Relaxed structures: Si0.46875Ge0.4375Sn0.09375/Si0.71875Ge0.28125 on Si0.875Sn0.125(001)

Each layer is strained to the substrate's lattice, and an alloy is one quasirandom cell.

Bulk Si0.46875Ge0.4375Sn0.09375, strained in its (001) plane (14 Ge, 15 Si and 3 Sn atoms), relaxed in r2SCAN+rVV10:
32
Lattice="7.8758 0 0 0 7.8758 0 0 0 11.3332" pbc="T T T"
Si 0.035 0.012 0.648
Si 3.91 0.036 0.696
Sn 0.051 3.946 0.67
Si 3.877 3.895 0.735
Ge 5.929 7.868 2.029
Ge 5.811 3.946 2.137
Ge 1.953 7.863 2.093
Si 2.06 3.963 2.198
Ge 6.001 1.946 3.5
Ge 1.877 1.984 3.473
Si 1.991 5.904 3.533
Ge 5.882 5.93 3.552
Si 0.03 1.974 4.932
Ge 0.035 5.894 4.94
Sn 3.912 1.937 4.989
Ge 3.897 5.942 5
Ge 0.061 0.037 6.35
Ge 0.028 3.891 6.383
Ge 3.913 4.01 6.497
Si 3.88 7.798 6.464
Ge 5.886 0.067 7.7
Si 5.93 3.856 7.758
Si 1.992 7.868 7.834
Si 1.947 3.942 7.88
Si 1.987 1.945 9.2
Ge 5.879 1.967 9.217
Si 1.956 5.928 9.197
Sn 5.926 5.899 9.229
Si 0.031 1.863 10.529
Si 3.893 1.97 10.642
Si 0.134 6.036 10.608
Ge 3.815 5.896 10.719

Bulk Si0.71875Ge0.28125, strained in its (001) plane (9 Ge and 23 Si atoms), relaxed in r2SCAN+rVV10:
32
Lattice="7.8758 0 0 0 7.8758 0 0 0 10.849" pbc="T T T"
Ge 3.93 0.004 0.69
Si 3.922 3.935 0.687
Si 0.014 3.958 0.708
Si 0.006 7.855 0.711
Si 5.927 0.02 2.04
Si 1.971 3.941 2.039
Si 5.904 3.917 2.007
Si 1.947 7.873 2.072
Si 1.965 1.984 3.381
Si 5.911 1.976 3.377
Si 1.968 5.891 3.387
Ge 5.907 5.899 3.384
Si 0.004 1.998 4.716
Si 3.934 1.994 4.709
Si 0.028 5.878 4.737
Si 3.91 5.882 4.73
Ge 0.038 0.004 6.078
Ge 3.9 -0.001 6.07
Si 3.952 3.938 6.07
Si 7.863 3.935 6.077
Si 5.907 3.943 7.406
Si 1.974 0 7.5
Ge 1.97 3.938 7.453
Ge 5.903 7.871 7.453
Si 1.99 1.956 8.82
Ge 5.884 2.006 8.818
Si 1.967 5.92 8.842
Ge 5.91 5.869 8.842
Ge 0.03 1.972 10.202
Si 3.908 1.997 10.181
Si 0.026 5.903 10.208
Si 3.913 5.88 10.187

A superlattice of the two layers (33 Ge, 58 Si and 5 Sn atoms), relaxed in r2SCAN:
96
Lattice="7.8758 0 0 0 7.8758 0 0 0 33.2733" pbc="T T T"
Si 0.001 7.847 0.639
Si 3.936 0.002 0.697
Si 3.913 3.936 0.721
Sn 0.022 3.975 0.676
Ge 1.949 7.825 2.058
Ge 5.929 7.856 2.056
Si 2.067 3.987 2.16
Ge 5.809 3.952 2.169
Ge 1.877 1.98 3.415
Ge 6 1.941 3.51
Si 1.992 5.897 3.533
Ge 5.883 5.929 3.58
Si 0.046 1.973 4.912
Ge 0.043 5.89 4.946
Sn 3.894 1.932 4.971
Ge 3.892 5.94 5.007
Ge 0.069 0.04 6.343
Ge 0.036 3.883 6.378
Ge 3.908 4.001 6.49
Si 3.875 7.801 6.46
Ge 5.887 0.069 7.69
Si 5.931 3.849 7.747
Si 1.994 7.867 7.832
Si 1.949 3.936 7.878
Si 1.988 1.943 9.194
Ge 5.878 1.965 9.211
Si 1.958 5.925 9.188
Sn 5.926 5.895 9.22
Si 0.034 1.859 10.517
Si 3.89 1.971 10.636
Si 0.139 6.033 10.6
Ge 3.812 5.891 10.715
Si 0.041 0.012 11.97
Si 3.906 0.038 12.019
Sn 0.061 3.939 11.989
Si 3.869 3.889 12.069
Ge 5.929 7.866 13.337
Ge 5.818 3.941 13.444
Ge 1.955 7.871 13.426
Si 2.053 3.947 13.543
Ge 6.009 1.94 14.803
Ge 1.876 1.973 14.846
Ge 5.888 5.929 14.847
Si 1.986 5.907 14.852
Sn 3.952 1.96 16.326
Si 7.873 1.969 16.289
Ge 0.026 5.909 16.255
Ge 3.911 5.917 16.29
Si 7.873 3.922 17.64
Si 0.007 0.02 17.653
Si 3.94 4.038 17.757
Ge 3.929 7.781 17.827
Si 5.932 3.944 19.022
Si 1.943 3.956 19.022
Si 5.967 0.005 19.062
Si 1.905 7.865 19.093
Si 1.958 1.995 20.373
Si 5.917 1.982 20.373
Si 1.926 5.887 20.402
Ge 5.953 5.903 20.422
Si 0.005 2.006 21.719
Si 3.933 1.998 21.701
Si 3.907 5.883 21.71
Si 0.034 5.877 21.794
Ge 0.041 0.018 23.099
Ge 3.896 0 23.066
Si 3.949 3.943 23.062
Si 7.864 3.927 23.097
Si 5.904 3.943 24.405
Si 1.977 0.005 24.515
Ge 5.897 0 24.463
Ge 1.971 3.937 24.458
Si 1.99 1.964 25.828
Ge 5.882 2.017 25.825
Si 1.964 5.916 25.849
Ge 5.912 5.863 25.847
Ge 0.03 1.978 27.218
Si 3.907 2.015 27.176
Si 0.025 5.901 27.226
Si 3.912 5.868 27.185
Ge 3.933 0.012 28.489
Si 3.918 3.934 28.557
Si 0.017 3.96 28.589
Si 0.004 7.857 28.575
Si 1.985 0.001 29.887
Si 5.891 0.029 29.865
Si 1.976 3.939 29.93
Si 5.897 3.912 29.88
Si 1.984 1.948 31.24
Si 5.886 1.957 31.239
Si 2.004 5.931 31.232
Ge 5.864 5.922 31.215
Si 0.001 1.865 32.526
Si 0.017 6.019 32.478
Si 3.929 1.968 32.626
Si 3.914 5.909 32.649
